Relaxed structures: Ba2AgO3

In Ba2AgO3, every Ag atom was replaced by Li, Na or Au. Each began in the structure of Ba2AgO3, and the atoms and the lattice relaxed within its symmetry.

Ba2AgO3 (Immm), relaxed in vdW-DF-cx (VASP):
{"group": "Immm", "cell": {"a": 3.696, "b": 4.289, "c": 13.414}, "sites": [["Ag", "2a", 0, 0, 0], ["Ba", "4i", 0, 0, 0.3526], ["O", "2d", 0, 0.5, 0], ["O", "4i", 0, 0, 0.1583]]}

Ba2AgO3 (Immm), relaxed in GAM (VASP):
{"group": "Immm", "cell": {"a": 3.835, "b": 4.396, "c": 13.814}, "sites": [["Ag", "2a", 0, 0, 0], ["Ba", "4i", 0, 0, 0.3518], ["O", "2d", 0, 0.5, 0], ["O", "4i", 0, 0, 0.1608]]}

Ba2AgO3 (Immm), relaxed in LDA (SIESTA):
{"group": "Immm", "cell": {"a": 3.669, "b": 4.242, "c": 13.338}, "sites": [["Ag", "2a", 0, 0, 0], ["Ba", "4i", 0, 0, 0.3525], ["O", "2d", 0, 0.5, 0], ["O", "4i", 0, 0, 0.158]]}

Ba2LiO3 (Immm), unstable to distortion according to a learned potential, relaxed in PBEsol (our DFT code):
{"group": "Immm", "cell": {"a": 3.687, "b": 4.009, "c": 13.505}, "sites": [["Ba", "4i", 0, 0, 0.3546], ["Li", "2a", 0, 0, 0], ["O", "2d", 0, 0.5, 0], ["O", "4i", 0, 0, 0.1586]]}

Ba2LiO3 (Immm), unstable to distortion according to a learned potential, relaxed in GAM (VASP):
{"group": "Immm", "cell": {"a": 3.812, "b": 4.05, "c": 14.19}, "sites": [["Ba", "4i", 0, 0, 0.3545], ["Li", "2a", 0, 0, 0], ["O", "2d", 0, 0.5, 0], ["O", "4i", 0, 0, 0.1615]]}

Ba2LiO3 (Immm), unstable to distortion according to a learned potential, relaxed in HSE06 (our DFT code):
{"group": "Immm", "cell": {"a": 3.726, "b": 4.115, "c": 13.375}, "sites": [["Ba", "4i", 0, 0, 0.3542], ["Li", "2a", 0, 0, 0], ["O", "2d", 0, 0.5, 0], ["O", "4i", 0, 0, 0.1548]]}

Ba2NaO3 (Immm), relaxed in PBEsol (our DFT code):
{"group": "Immm", "cell": {"a": 3.622, "b": 4.323, "c": 13.774}, "sites": [["Ba", "4i", 0, 0, 0.3514], ["Na", "2a", 0, 0, 0], ["O", "2d", 0, 0.5, 0], ["O", "4i", 0, 0, 0.1697]]}

Ba2NaO3 (Immm), relaxed in GAM (VASP):
{"group": "Immm", "cell": {"a": 3.76, "b": 4.394, "c": 14.29}, "sites": [["Ba", "4i", 0, 0, 0.3514], ["Na", "2a", 0, 0, 0], ["O", "2d", 0, 0.5, 0], ["O", "4i", 0, 0, 0.1689]]}

Ba2NaO3 (Immm), relaxed in HSE06 (our DFT code):
{"group": "Immm", "cell": {"a": 3.682, "b": 4.351, "c": 13.825}, "sites": [["Ba", "4i", 0, 0, 0.3509], ["Na", "2a", 0, 0, 0], ["O", "2d", 0, 0.5, 0], ["O", "4i", 0, 0, 0.1704]]}

Ba2AuO3 (Immm), unstable to distortion according to a learned potential, relaxed in PBEsol (our DFT code):
{"group": "Immm", "cell": {"a": 3.723, "b": 4.411, "c": 13.093}, "sites": [["Au", "2a", 0, 0, 0], ["Ba", "4i", 0, 0, 0.354], ["O", "2d", 0, 0.5, 0], ["O", "4i", 0, 0, 0.1573]]}

Ba2AuO3 (Immm), unstable to distortion according to a learned potential, relaxed in vdW-DF-cx (VASP):
{"group": "Immm", "cell": {"a": 3.701, "b": 4.42, "c": 13.187}, "sites": [["Au", "2a", 0, 0, 0], ["Ba", "4i", 0, 0, 0.354], ["O", "2d", 0, 0.5, 0], ["O", "4i", 0, 0, 0.1577]]}

Ba2AuO3 (Immm), unstable to distortion according to a learned potential, relaxed in GAM (VASP):
{"group": "Immm", "cell": {"a": 3.865, "b": 4.541, "c": 13.43}, "sites": [["Au", "2a", 0, 0, 0], ["Ba", "4i", 0, 0, 0.3535], ["O", "2d", 0, 0.5, 0], ["O", "4i", 0, 0, 0.1588]]}

Ba2AuO3 (Immm), unstable to distortion according to a learned potential, relaxed in HSE06 (our DFT code):
{"group": "Immm", "cell": {"a": 3.768, "b": 4.449, "c": 13.166}, "sites": [["Au", "2a", 0, 0, 0], ["Ba", "4i", 0, 0, 0.3542], ["O", "2d", 0, 0.5, 0], ["O", "4i", 0, 0, 0.1566]]}

Ba2AuO3 (Immm), unstable to distortion according to a learned potential, relaxed in LDA (SIESTA):
{"group": "Immm", "cell": {"a": 3.666, "b": 4.356, "c": 13.153}, "sites": [["Au", "2a", 0, 0, 0], ["Ba", "4i", 0, 0, 0.3536], ["O", "2d", 0, 0.5, 0], ["O", "4i", 0, 0, 0.1575]]}
